Relaxed structures: Au3Ru on amorphous SiO2

The learned potential PET-MAD made the oxide and the electrode by melting and quenching. DFT then relaxed the atoms toward forces of 0.1 eV/Å.

A periodic stack of oxide and electrode (Au56O68Ru19Si34), relaxed in r2SCAN:
177
Lattice="10.5 0 0 0 10.5 0 0 0 26.5235" pbc="T T T"
Si 5.715 1.056 0.059
Si 2.582 7.269 0.155
O 6.847 7.688 0.176
O 2.107 5.724 0.327
Si 5.373 8.412 0.337
O 4.291 1.731 0.356
O 9.326 8.835 0.403
O 8.638 3.145 0.604
Si 8.228 7.858 1.046
Si 3.084 2.509 1.085
O 6.794 1.322 1.224
O 2.194 8.264 1.377
O 9.026 6.489 1.486
Si 8.15 2.035 1.747
O 2.11 1.526 1.911
O 5.02 8.545 1.897
O 9.255 0.884 2.108
O 3.722 3.586 2.124
O 7.696 8.505 2.418
Si 1.927 8.819 2.898
O 0.352 9.315 2.896
Si 9.323 6.093 3.025
Si 6.181 8.671 2.971
O 7.752 2.694 3.183
Si 9.921 0.081 3.383
Si 2.065 1.163 3.49
O 0.025 5.018 3.471
O 2.7 10.143 3.496
O 6.187 10.126 3.643
Si 3.861 3.552 3.743
O 7.939 5.602 3.723
O 2.509 7.584 3.794
O 0.536 1.091 4.043
O 5.871 7.455 3.952
O 9.969 7.205 4.092
O 5.341 3.106 4.178
O 2.864 2.351 4.274
O 3.569 5.06 4.282
Si 6.854 2.699 4.542
O 8.753 10.18 4.468
Si 0.17 5.927 4.891
Si 3.053 6.491 4.866
Si 7.178 10.274 4.929
Si 7.92 5.323 5.339
O 6.914 1.302 5.389
O 7.432 3.811 5.56
O 1.613 6.081 5.595
Si 5.861 7.535 5.557
O 4.249 7.151 5.809
O 9.47 5.434 5.896
O 6.601 9.015 5.872
O 6.875 6.357 6.047
Au 1.615 1.802 8.212
Au 1.014 9.519 8.197
Au 3.802 10.296 8.161
Au 8.771 8.751 8.339
Au 9.32 1.044 8.406
Au 4.633 2.548 8.43
Au 0.369 6.739 8.507
Au 6.522 0.431 8.638
Au 7.4 3.225 8.64
Au 10.216 3.874 8.618
Au 2.521 4.534 8.682
Au 8.181 5.953 8.657
Au 3.031 7.526 8.739
Au 5.81 8.012 8.769
Au 5.298 5.214 8.867
Ru 2.292 0.253 10.43
Ru 2.789 2.543 10.646
Au 7.452 9.179 10.741
Au 10.307 9.424 10.744
Ru 4.691 9.772 10.72
Au 0.07 1.932 10.907
Au 1.663 5.909 10.935
Au 7.767 1.587 11.025
Ru 5.054 1.918 11.142
Au 6.877 6.248 11.073
Ru 4.268 6.694 11.056
Au 9.561 6.77 11.095
Au 8.929 4.105 11.172
Ru 2.565 8.574 11.576
Ru 4.007 4.212 12.175
Ru 6.484 3.731 12.389
Ru 6.088 0.147 12.708
Ru 3.571 0.29 12.707
Ru 4.677 8.387 12.907
Au 0.964 0.148 12.969
Au 8.825 10.417 12.999
Ru 2.237 2.707 13.104
Ru 2.982 6.516 13.25
Au 0.343 7.796 13.239
Au 0.581 4.943 13.312
Au 7.355 8.138 13.285
Ru 5.393 5.946 13.369
Au 8.334 5.566 13.491
Ru 4.737 2.347 13.656
Au 10.021 2.431 13.686
Ru 2.646 8.849 14.329
Au 7.409 1.845 14.41
Ru 3.707 4.472 14.661
Ru 6.265 4.184 14.89
Au 5.044 9.971 15.203
Au 2.563 1.017 15.283
Ru 4.206 7.144 15.384
Au 0.176 9.75 15.48
Au 7.778 9.794 15.528
Au 1.628 6.391 15.585
Au 9.525 7.085 15.576
Au 1.202 3.52 15.699
Au 8.9 4.007 15.668
Au 6.852 6.869 15.657
Au 4.763 2.585 16.441
Au 2.895 9.277 17.113
Au 5.355 5.25 17.552
Au 5.622 0.373 17.846
Au 7.134 2.936 17.775
Au 5.407 8.094 17.783
Au 8.319 0.493 17.909
Au 2.809 4.048 17.918
Au 0.437 8.149 17.925
Au 8.169 8.233 17.918
Au 0.477 0.387 18.008
Au 9.939 2.877 17.986
Au 8.131 5.502 17.954
Au 2.96 1.319 18.059
Au 0.374 5.438 18.065
Au 2.938 6.733 18.052
O 3.615 9.515 20.467
O 4.968 4.366 20.598
O 8.187 0.228 20.697
O 3.654 1.891 20.652
O 5.345 7.123 20.759
O 10.291 8.927 20.857
O 6.148 2.084 21.133
Si 4.834 8.642 21.156
O 5.934 9.857 21.189
Si 3.265 0.431 21.261
Si 4.754 2.908 21.318
O 1.659 0.414 21.416
Si 6.837 0.683 21.497
Si 5.256 5.675 21.558
Si 8.938 9.567 21.551
Si 0.706 9.75 21.972
O 7.871 8.515 22.185
O 6.556 5.19 22.481
O 3.977 5.741 22.568
O 4.057 0.422 22.709
O 4.294 8.361 22.664
O 9.86 10.353 22.689
O 4.24 3.203 22.846
O 7.398 0.907 23.008
O 1.51 8.817 23.002
Si 4.45 9.634 23.642
Si 3.919 4.571 23.698
Si 7.282 8.418 23.717
O 6.045 9.475 24.03
Si 6.624 5.423 24.133
O 6.618 7.03 24.117
O 2.486 4.622 24.445
Si 7.75 1.424 24.491
O 8.74 2.704 24.476
O 8.668 8.557 24.526
Si 1.758 9.054 24.584
O 5.207 4.82 24.695
O 3.264 9.677 24.764
O 7.859 4.944 25.099
O 6.319 1.703 25.218
O 0.514 9.902 25.196
O 1.746 7.65 25.345
O 8.546 0.405 25.466
Si 9.449 9.581 25.499
Si 8.958 3.824 25.639
O 10.491 4.427 25.629
Si 1.624 4.524 25.838
O 4.173 7.481 26.294
O 5.477 9.963 26.412
O 2.124 3.158 26.508

A periodic stack of oxide and electrode (Au56O68Ru19Si34), relaxed in r2SCAN:
177
Lattice="10.5 0 0 0 10.5 0 0 0 27.3197" pbc="T T T"
O 3.301 0.896 0.161
O 2.301 4.446 0.626
O 4.909 9.38 0.886
Si 6.306 8.594 1.048
O 9.661 8.411 1.05
Si 0.141 7.138 1.244
Si 3.897 0.04 1.369
O 7.439 9.686 1.388
O 9.804 5.767 1.494
O 9.664 0.452 1.909
O 1.304 2.193 1.904
Si 2.051 3.653 2.037
Si 8.922 9.516 1.998
O 2.625 9.734 1.976
O 6.148 7.44 2.212
O 4.646 1.144 2.299
O 9.498 3.172 2.373
O 1.059 7.608 2.509
Si 10.351 1.776 2.551
Si 9.984 4.695 2.702
O 3.44 3.41 2.815
O 3.578 7.386 2.886
Si 2.351 8.46 2.936
O 1.09 4.573 2.97
Si 5.062 7.775 3.363
Si 4.183 2.136 3.481
O 8.717 8.943 3.51
O 5.18 9.419 3.625
O 9.263 5.43 3.914
O 0.078 1.317 4.104
O 3.219 1.261 4.442
O 5.399 2.77 4.358
O 2.237 9.133 4.407
O 8.133 2.795 4.594
O 6.866 5.045 4.976
O 5.32 7.491 4.968
Si 6.671 3.407 5.074
Si 8.454 8.843 5.113
Si 8.392 5.646 5.242
Si 5.456 9.137 5.23
Si 2.799 10.418 5.241
Si 10.469 0.701 5.6
O 8.467 7.255 5.558
O 6.997 9.463 5.599
O 9.587 9.833 5.741
O 4.207 9.893 5.979
O 1.49 0.372 6.109
Si 8.653 3.006 6.171
O 9.093 4.594 6.326
O 9.769 1.89 6.508
O 7.044 2.968 6.652
Au 3.635 5.679 8.047
Au 2.667 3.158 8.435
Au 3.593 8.32 8.487
Au 3.51 0.507 8.619
Au 0.962 6.227 8.552
Au 6.043 6.855 8.728
Au 0.899 8.917 8.744
Au 8.735 6.277 9.124
Au 8.68 8.981 9.124
Au 6.019 9.572 9.165
Au 0.892 1.125 9.297
Au 8.651 1.184 9.31
Au 6.021 1.777 9.285
Au 0.186 3.801 9.643
Au 5.357 4.451 9.892
Au 7.993 3.798 10.017
Au 2.587 5.151 10.595
Au 3.698 2.122 10.766
Au 2.573 8.466 10.999
Au 7.093 7.622 11.149
Au 0.077 6.264 11.278
Au 10.463 9.742 11.27
Au 9.795 1.96 11.742
Au 4.815 10.28 11.727
Ru 4.532 6.721 11.819
Au 7.612 0.138 11.937
Ru 6.273 2.458 12.162
Au 1.729 3.026 12.4
Ru 6.63 5.128 12.374
Ru 4.317 4.196 12.521
Ru 8.915 4.35 12.67
Au 2.216 0.143 12.794
Au 8.748 8.496 13.15
Ru 0.957 8.082 13.235
Ru 2.389 5.821 13.312
Ru 4.078 1.902 13.534
Ru 3.283 8.103 13.621
Au 5.965 8.671 13.56
Ru 9.949 6.21 13.826
Ru 8.375 2.259 14.024
Au 10.233 0.208 14.081
Ru 4.91 5.97 14.106
Ru 6.231 0.959 14.401
Ru 6.147 3.527 14.379
Ru 7.488 6.444 14.415
Au 0.534 3.853 14.655
Ru 3.236 3.923 14.79
Ru 8.47 4.421 15.224
Au 1.951 1.456 15.358
Au 4.126 10.044 15.39
Au 1.331 6.253 15.821
Au 1.452 9.126 15.76
Au 9.351 7.918 15.919
Au 8.249 10.452 15.977
Ru 4.627 2.126 16.058
Au 3.847 7.356 16.222
Au 6.505 8.25 16.254
Ru 7.17 2.396 16.364
Au 6.149 5.3 16.5
Au 9.998 2.175 16.553
Au 1.953 3.418 17.424
Au 10.008 4.893 17.642
Au 2.994 0.883 18.069
Au 0.292 10.368 18.141
Au 4.507 3.901 18.283
Au 2.312 5.945 18.446
Au 7.871 6.605 18.447
Au 0.017 7.561 18.423
Au 5.696 1.432 18.532
Au 2.579 8.711 18.466
Au 7.48 3.925 18.602
Au 5.276 9.274 18.573
Au 8.106 9.255 18.554
Au 8.444 1.397 18.705
Au 4.991 6.588 18.684
O 10.448 3.733 20.247
O 2.267 2.625 20.954
O 4.745 1.426 21.166
O 5.89 6.14 21.196
O 0.082 1.148 21.338
Si 0.685 2.652 21.272
O 10.316 8.851 21.409
Si 10.005 4.682 21.541
O 8.384 4.738 21.573
Si 3.698 2.624 21.669
O 4.401 4.054 21.724
O 0.046 6.197 21.812
Si 7.324 5.894 22.001
O 8.174 7.263 22.06
Si 9.774 7.558 22.25
Si 10.456 10.285 22.208
Si 5.051 5.357 22.406
O 0.294 3.638 22.551
Si 4.662 0.749 22.669
O 3.931 9.812 22.782
O 1.296 10.173 23.111
O 9.08 10.299 23.102
O 3.586 1.929 23.156
O 3.887 6.055 23.249
O 6.462 5.249 23.275
O 6.031 0.846 23.514
O 9.91 7.978 23.843
Si 2.643 9.61 23.786
O 2.511 8.049 24.176
Si 8.934 9.208 24.327
O 7.487 8.506 24.527
O 10.112 2.112 24.559
Si 3.568 6.896 24.601
O 4.96 7.613 25.033
Si 6.104 1.008 25.143
O 2.968 10.442 25.118
Si 6.224 8.473 25.543
O 7.562 1.6 25.555
O 4.808 1.867 25.618
O 9.321 10.148 25.611
Si 9.165 1.289 25.651
O 2.089 2.338 25.72
O 2.923 5.897 25.713
Si 0.54 2.794 25.766
O 5.87 10.036 25.762
Si 3.298 1.292 25.939
O 0.643 4.414 25.941
Si 1.736 5.375 26.715
O 10.025 2.025 26.87
O 6.652 7.856 26.974
O 1.062 6.754 27.275

A periodic stack of oxide and electrode (Au56O68Ru19Si34), relaxed in r2SCAN:
177
Lattice="10.5 0 0 0 10.5 0 0 0 27.569" pbc="T T T"
O 4.213 2.665 0.043
Si 3.112 5.685 0.221
O 0.895 2.403 0.312
Si 1.867 9.888 0.412
O 1.536 5.855 0.616
Si 0.509 7.119 0.597
O 1.351 8.451 0.883
O 3.934 4.885 1.39
O 6.398 8.585 1.441
Si 4.039 3.256 1.558
O 1.85 0.383 1.678
O 9.843 7.073 1.709
Si 1.363 1.925 1.799
O 2.632 2.816 2.242
O 7.039 0.553 2.426
O 5.245 2.582 2.376
Si 6.917 9.436 2.722
O 0.123 2.027 2.846
O 8.423 8.89 3.126
Si 6.381 1.818 3.225
Si 9.539 7.688 3.172
O 7.381 2.998 3.721
O 5.683 9.259 3.8
O 0.526 7.947 3.856
O 8.862 6.506 4.029
O 10.428 4.306 4.106
O 3.389 0.477 4.227
Si 0.015 2.699 4.322
O 4.801 4.589 4.501
O 5.828 1.128 4.604
O 2.726 6.313 4.739
Si 4.84 10.324 4.702
O 1.429 2.34 5.004
Si 9.654 5.455 4.951
Si 1.419 7.244 5.059
O 9.214 2.29 5.266
Si 7.84 3.256 5.269
Si 2.697 1.443 5.381
Si 4.19 5.89 5.384
O 8.453 4.695 5.729
Si 4.891 3.621 5.842
O 0.298 6.272 5.79
O 5.132 7.074 5.807
O 3.889 2.374 5.948
O 2.005 8.441 5.954
O 6.451 3.191 6.158
O 4.44 9.727 6.179
O 2.178 0.448 6.54
O 4.136 4.815 6.722
Si 2.9 9.505 6.809
Au 6.199 7.19 7.711
Au 10.164 8.899 8.231
Au 9.544 1.082 8.388
Au 8.959 6.461 8.418
Au 6.684 9.944 8.35
Au 9.418 3.779 8.654
Au 3.944 5.775 8.868
Au 6.866 4.683 9.023
Au 1.169 6.419 8.979
Au 2.353 8.912 9.008
Au 1.698 3.709 9.141
Au 1.711 1.038 9.437
Au 7.062 1.944 9.544
Au 4.271 0.407 9.889
Au 4.371 3.126 9.889
Ru 7.253 7.784 10.072
Ru 8.661 9.869 10.226
Au 4.519 8.052 10.322
Au 10.222 2.293 10.888
Ru 9.771 7.804 10.86
Au 10.296 5.023 11.112
Au 5.483 5.454 11.235
Ru 6.387 10.028 11.184
Au 2.619 5.375 11.251
Ru 7.691 3.63 11.734
Au 1.886 8.007 11.703
Au 0.325 10.238 11.936
Ru 8.072 6.198 12.006
Ru 5.799 1.876 12.087
Ru 8.159 1.017 12.159
Au 2.1 1.831 12.449
Ru 6.289 7.894 12.417
Au 3.933 9.667 12.664
Ru 8.615 8.871 12.903
Au 3.983 3.845 13.116
Au 3.957 6.795 13.35
Ru 10.2 6.914 13.256
Au 1.281 4.524 13.512
Ru 10.049 2.318 13.581
Ru 6.5 4.891 13.623
Ru 6.501 10.41 13.634
Ru 9.072 4.617 13.697
Ru 7.437 2.545 14.046
Ru 9.043 0.291 14.432
Au 4.11 1.353 14.371
Ru 7.83 6.96 14.373
Au 1.346 10.496 14.642
Au 1.834 7.841 14.897
Ru 9.768 8.615 15.187
Au 1.738 2.565 15.523
Au 4.229 9.287 15.509
Au 5.022 3.651 15.714
Au 2.837 5.337 15.657
Au 5.413 6.635 15.692
Au 0.038 5.66 15.83
Au 7.045 9.086 15.86
Au 7.608 4.68 16.117
Au 6.355 1.255 16.156
Au 9.335 2.451 16.181
Au 8.573 7.118 17.099
Au 0.663 1.227 17.898
Au 3.377 2.125 17.934
Au 2.109 7.108 17.927
Au 2.727 9.864 17.941
Au 8.409 0.495 17.958
Au 1.207 4.011 17.997
Au 0.004 9.043 18.01
Au 4.671 7.842 18.246
Au 3.93 4.937 18.257
Au 6.061 3.021 18.372
Au 5.36 0.175 18.468
Au 8.812 3.818 18.486
Au 6.576 5.781 18.596
Au 7.202 8.646 18.809
Au 10.266 6.159 18.882
O 8.158 1.795 20.588
O 0.075 0.056 21.096
O 0.061 2.71 21.054
Si 9.646 1.388 21.283
O 0.624 7.826 21.373
O 1.207 5.16 21.606
O 6.235 0.435 21.804
Si 7.381 1.57 22.043
Si 0.318 9.27 22.095
Si 0.55 3.768 22.164
Si 1.204 6.627 22.33
O 8.854 1.208 22.722
O 2.681 7.119 22.809
O 9.399 9.054 22.811
O 4.286 9.252 22.8
O 6.72 2.632 23.093
O 1.601 2.958 23.104
O 9.789 4.188 23.127
O 1.612 9.486 23.094
Si 5.572 10.173 23.097
Si 2.952 8.592 23.464
O 0.256 6.516 23.659
O 6.832 9.338 23.666
Si 8.396 9.174 24.05
O 5.119 0.844 24.136
Si 10.18 5.169 24.379
Si 6.033 2.149 24.506
Si 1.434 2.975 24.717
O 8.451 7.793 24.834
O 8.883 10.346 25.036
O 0.934 4.466 25.136
O 3.207 8.417 25.059
O 5.211 3.353 25.182
O 0.311 1.962 25.257
O 2.803 2.522 25.4
O 8.97 5.414 25.423
O 7.072 1.65 25.628
Si 8.807 6.895 26.094
Si 8.096 0.578 26.237
Si 3.936 3.355 26.176
O 3.387 4.847 26.428
O 5.505 8.525 26.41
Si 3.907 8.445 26.527
O 10.257 7.221 26.738
Si 0.189 1.441 26.776
O 0.864 10.474 26.857
O 9.132 1.384 27.161
O 7.635 7.166 27.177
O 7.496 9.91 27.151
O 3.343 9.727 27.341
Si 6.753 8.516 27.437
O 3.651 7.155 27.457

A periodic stack of oxide and electrode (Au56O68Ru19Si34), relaxed in r2SCAN:
177
Lattice="10.5 0 0 0 10.5 0 0 0 26.7857" pbc="T T T"
Si 7.852 4.012 0.202
O 6.569 4.99 0.202
Si 5.055 5.417 0.589
O 0.494 2.776 0.699
O 9.182 4.747 0.749
O 3.045 2.133 0.996
O 9.008 9.399 1.076
O 7.644 2.724 1.151
O 1.193 5.248 1.309
Si 0.013 4.143 1.436
O 4.958 6.823 1.393
Si 3.889 8.04 1.438
O 4.443 4.294 1.558
O 2.442 7.499 1.892
O 5.39 1.879 2.026
Si 4.069 2.808 2.037
O 10.293 7.325 2.095
Si 1.212 6.556 2.276
Si 9.656 8.771 2.419
Si 6.878 2.288 2.501
O 4.359 9.168 2.469
O 10.268 3.932 3.032
O 0.368 9.602 3.079
O 7.748 1.137 3.259
O 3.373 2.94 3.482
O 8.42 8.786 3.459
O 6.695 3.511 3.575
O 1.249 1.388 3.743
O 7.717 6.255 3.72
O 1.28 5.974 3.796
Si 4.77 9.357 4.011
O 5.227 0.401 4.219
Si 0.438 4.681 4.327
Si 7.47 7.792 4.267
O 5.97 8.312 4.335
Si 0.593 0.047 4.376
Si 2.273 2.378 4.519
Si 8.266 1.049 4.812
O 9.645 0.334 5.01
O 3.56 9.167 5.045
O 1.419 3.648 5.093
Si 6.927 3.387 5.183
Si 8.256 5.819 5.226
O 9.741 5.207 5.291
O 8.329 2.577 5.361
O 1.409 10.002 5.639
Si 5.637 0.868 5.728
O 2.978 1.486 5.655
O 7.188 0.309 5.802
O 5.731 2.498 5.828
O 8.08 7.369 5.769
O 7.149 4.823 5.868
Si 2.997 10.354 6.107
O 4.657 0.115 6.748
Au 2.554 7.616 8.213
Au 5.312 7.74 8.298
Au 8.029 0.185 8.366
Au 2.708 4.99 8.373
Au 8.021 8.011 8.424
Au 0.054 6.597 8.48
Au 2.467 10.243 8.505
Au 0.103 3.945 8.642
Au 0.056 1.298 8.804
Au 2.615 2.392 8.807
Au 5.347 2.576 8.964
Au 8.088 2.769 8.953
Au 7.999 5.41 9.019
Au 5.445 10.338 9.236
Au 5.279 5.196 9.294
Au 10.425 9.145 9.336
Au 3.804 8.534 10.537
Au 1.419 5.286 10.815
Ru 7.998 9.606 10.793
Au 6.336 7.223 10.946
Ru 6.718 1.587 11.112
Au 9.265 7.081 11.104
Au 1.492 0.187 11.178
Au 3.926 1.45 11.251
Ru 9.336 1.467 11.329
Au 9.375 4.253 11.319
Au 3.934 5.989 11.793
Au 1.408 7.82 11.756
Au 1.288 2.784 11.95
Ru 5.52 3.716 11.889
Ru 5.759 9.758 12.193
Ru 9.95 9.657 12.549
Ru 7.86 0.346 12.925
Ru 7.843 2.859 13.032
Au 7.537 5.604 12.971
Au 3.197 9.536 12.992
Ru 7.64 8.354 13.069
Ru 5.676 1.675 13.461
Ru 3.616 2.839 13.559
Au 1.988 5.087 13.564
Ru 5.11 7.729 13.728
Au 10.099 7.108 13.773
Ru 9.93 1.496 13.932
Au 5.058 5.084 14.226
Au 9.966 4.257 14.299
Ru 1.562 2.359 14.67
Au 2.255 7.506 14.795
Ru 6.332 9.739 14.793
Au 1.199 10.074 14.774
Ru 8.918 9.705 14.93
Au 3.836 0.634 15.115
Ru 7.617 1.504 15.29
Au 7.422 4.273 15.46
Au 7.558 7.157 15.502
Au 3.178 4.203 16.013
Ru 4.652 8.175 16.023
Au 10.333 6.505 16.319
Au 10.234 1.408 16.735
Au 5.356 2.666 16.872
Au 0.606 3.941 16.967
Ru 2.836 9.328 16.98
Au 5.357 5.668 17.095
Au 0.053 9.197 17.064
Au 2.458 1.761 17.23
Au 2.606 6.453 17.396
Au 5.352 10.479 17.453
Au 8.055 10.365 17.617
Au 8.042 2.745 17.71
Au 8.127 5.524 17.915
Au 6.673 8 18.058
Au 0.292 5.819 18.905
Au 9.129 8.049 19.028
Au 4.205 8.063 19.05
Au 1.482 8.365 19.239
Au 3.128 0.16 19.263
O 5.315 3.953 19.815
O 3.032 2.196 20.834
O 7.887 3.188 20.763
O 0.233 3.217 20.882
Si 4.129 3.484 20.889
Si 6.475 3.995 21.036
O 2.817 4.495 21.071
O 9.432 1.028 21.373
Si 1.794 3.222 21.397
Si 9.278 2.648 21.471
O 6.83 5.504 21.527
O 0.38 9.148 21.533
O 8.989 7.009 21.714
O 5.318 3.34 22.054
Si 10.131 10.429 22.318
Si 9.976 8.072 22.42
Si 7.722 6.386 22.551
O 1.67 2.985 22.987
O 9.05 3.001 23.024
O 9.13 9.354 23.067
O 7.012 7.655 23.258
O 0.577 0.622 23.429
O 0.324 7.251 23.515
O 8.28 5.432 23.718
O 2.594 5.188 23.841
Si 1.601 3.984 24.246
Si 9.023 4.091 24.217
O 3.626 7.497 24.368
O 5.339 9.482 24.433
O 0.069 4.415 24.547
Si 6.674 8.501 24.601
O 1.456 9.137 24.902
Si 0.824 0.116 24.963
Si 3.047 6.151 25.04
Si 0.714 7.702 25.034
Si 4.526 8.397 25.357
O 7.745 9.311 25.448
O 8.199 3.521 25.473
O 2.225 3.454 25.621
O 9.915 0.088 25.734
O 5.898 7.511 25.651
O 1.791 1.01 25.844
O 1.66 6.628 25.756
O 9.876 7.908 25.9
O 4.09 5.507 26.069
Si 9.114 9.297 26.268
Si 1.869 2.345 26.735
O 3.789 8.737 26.747

A periodic stack of oxide and electrode (Au56O68Ru19Si34), relaxed in r2SCAN:
177
Lattice="10.5 0 0 0 10.5 0 0 0 27.4553" pbc="T T T"
O 5.879 3.973 0.116
Si 0.905 5.648 0.291
O 1.533 1.361 0.496
Si 0.597 2.705 0.657
O 4.779 7.616 0.72
O 7.568 9.195 0.758
O 1.141 4.187 0.968
O 1.064 9.286 0.989
O 0.438 6.736 1.404
Si 5.789 4.689 1.55
O 7.034 5.798 1.688
O 10.008 2.461 1.843
O 4.3 5.298 1.758
Si 4.134 6.911 2.013
Si 1.162 8.049 2.042
O 6.549 0.377 2.312
O 2.676 7.537 2.304
Si 7.685 9.677 2.266
O 9.177 10.239 2.575
O 6.371 3.88 2.882
Si 7.514 5.083 3.106
O 9.036 4.563 3.156
Si 9.816 3.152 3.301
O 5.021 7.188 3.305
O 7.404 8.47 3.324
O 0.478 8.587 3.429
Si 5.748 0.608 3.672
Si 10.253 10.012 3.783
O 0.948 0.639 3.943
O 4.395 1.456 3.968
O 0.78 3.261 4.029
Si 6.358 7.491 4.131
O 5.326 9.635 4.2
O 8.946 2.216 4.284
O 7.216 6.102 4.319
O 6.816 1.131 4.759
Si 1.14 1.95 4.935
O 9.366 10.226 5.155
Si 3.939 1.299 5.557
Si 9.145 1.295 5.626
O 2.568 2.093 5.647
O 5.792 7.813 5.661
Si 5.183 9.318 5.814
O 3.795 10.213 6.03
O 0.094 1.788 6.173
Si 6.555 1.122 6.365
O 5.138 1.929 6.508
O 8.048 1.558 6.819
O 6.262 10.082 6.781
Au 9.682 6.505 7.131
Au 1.865 6.298 7.289
Au 4.522 6.074 7.582
Au 7.175 5.985 7.789
Au 0.125 4.159 8.084
Au 2.873 3.901 8.154
Au 3.384 8.311 8.562
Au 0.636 8.385 8.609
Au 5.731 3.897 8.767
Au 8.414 8.251 8.879
Au 9.896 0.064 9.726
Au 8.874 2.638 9.675
Au 5.82 7.517 9.837
Au 1.106 2.388 9.883
Au 3.807 2.096 9.982
Au 8.915 5.45 9.979
Au 1.258 5.866 10.1
Au 2.081 10.248 10.125
Au 4.749 10.073 10.203
Au 7.371 10.129 10.566
Au 3.809 4.786 10.656
Au 6.422 2.249 10.776
Au 3.275 7.354 11.343
Au 6.497 5.184 11.372
Au 0.413 8.424 11.553
Au 8.177 7.61 11.722
Ru 9.422 3.55 12.236
Au 9.006 0.787 12.434
Au 1.186 1.078 12.421
Au 1.741 3.794 12.388
Ru 10.38 5.805 12.379
Ru 5.677 8.693 12.48
Ru 3.159 9.666 12.704
Au 3.969 1.888 12.832
Ru 6.412 0.62 13.04
Au 6.629 3.25 13.399
Au 4.235 4.769 13.408
Ru 8.304 5.328 13.648
Ru 1.939 6.264 13.718
Ru 6.442 6.754 13.767
Ru 4.029 7.542 13.992
Ru 9.708 7.769 13.96
Ru 1.525 8.657 14.086
Ru 10.114 2.676 14.268
Ru 7.473 9.034 14.325
Ru 4.92 9.882 14.572
Ru 10.433 5.419 14.945
Au 10.006 10.351 14.851
Au 2.22 0.849 14.993
Ru 7.817 1.376 14.996
Au 2.12 3.62 15.187
Au 4.933 2.03 15.457
Ru 8.478 3.783 15.583
Au 5.834 4.841 15.683
Ru 5.758 7.924 15.905
Au 3.261 6.037 16.089
Au 8.222 6.632 16.062
Au 3.056 8.917 16.297
Ru 6.597 10.419 16.411
Au 0.03 8.116 16.599
Au 10.424 2.587 17.295
Au 0.909 5.365 17.611
Au 9.308 0.004 17.709
Au 7.616 2.253 17.691
Au 1.532 0.239 17.868
Au 4.261 0.638 17.9
Au 2.507 2.949 17.949
Au 5.177 3.37 18.034
Au 8.714 4.801 18.069
Au 7.67 8.329 18.102
Au 6.221 5.981 18.258
Au 4.716 8.343 18.496
Au 1.89 7.918 18.555
Au 3.532 5.576 18.738
Au 6.645 0.119 19.12
O 8.971 3.873 20.362
O 0.911 2.465 20.745
O 0.846 5.187 20.719
Si 0.022 3.797 20.994
O 2.107 0.032 21.666
O 2.131 7.662 21.724
Si 8.367 4.205 21.902
Si 1.564 6.1 21.912
Si 1.206 1.389 21.953
O 8.275 5.815 22.011
O 9.247 8.232 22.017
O 10.212 0.664 22.131
O 7.032 3.482 22.43
O 2.706 5.042 22.415
O 9.832 3.734 22.522
Si 2.006 9.12 22.527
Si 9.699 9.685 22.671
Si 9.293 6.798 22.821
O 0.331 6.301 22.923
O 1.979 2.422 23.05
O 4.489 3.207 23.284
Si 2.945 3.743 23.398
O 0.589 9.179 23.362
O 8.29 10.006 23.374
Si 6.055 2.934 23.637
O 3.073 9.3 23.725
O 6.41 1.351 23.865
Si 7.697 0.542 24.439
O 8.828 6.65 24.359
O 8.914 1.575 24.78
O 2.7 4.492 24.857
O 6.409 3.69 25.008
O 2.19 7.273 25.009
Si 2.653 8.845 25.231
Si 2.904 5.924 25.625
O 4.482 6.278 25.797
O 7.433 10.189 25.789
Si 9.008 6.361 25.939
O 1.617 9.864 25.985
O 4.006 8.873 26.099
O 6.45 7.87 26.185
Si 9.243 1.797 26.346
O 7.923 5.241 26.403
Si 7.067 3.87 26.47
O 10.408 5.74 26.475
O 8.942 7.881 26.529
O 10.421 2.854 26.634
Si 4.929 7.637 26.578
Si 7.642 8.835 26.671
O 7.9 2.531 26.917
O 9.847 0.387 26.979
O 2.377 5.93 27.152
Si 0.909 10.454 27.339
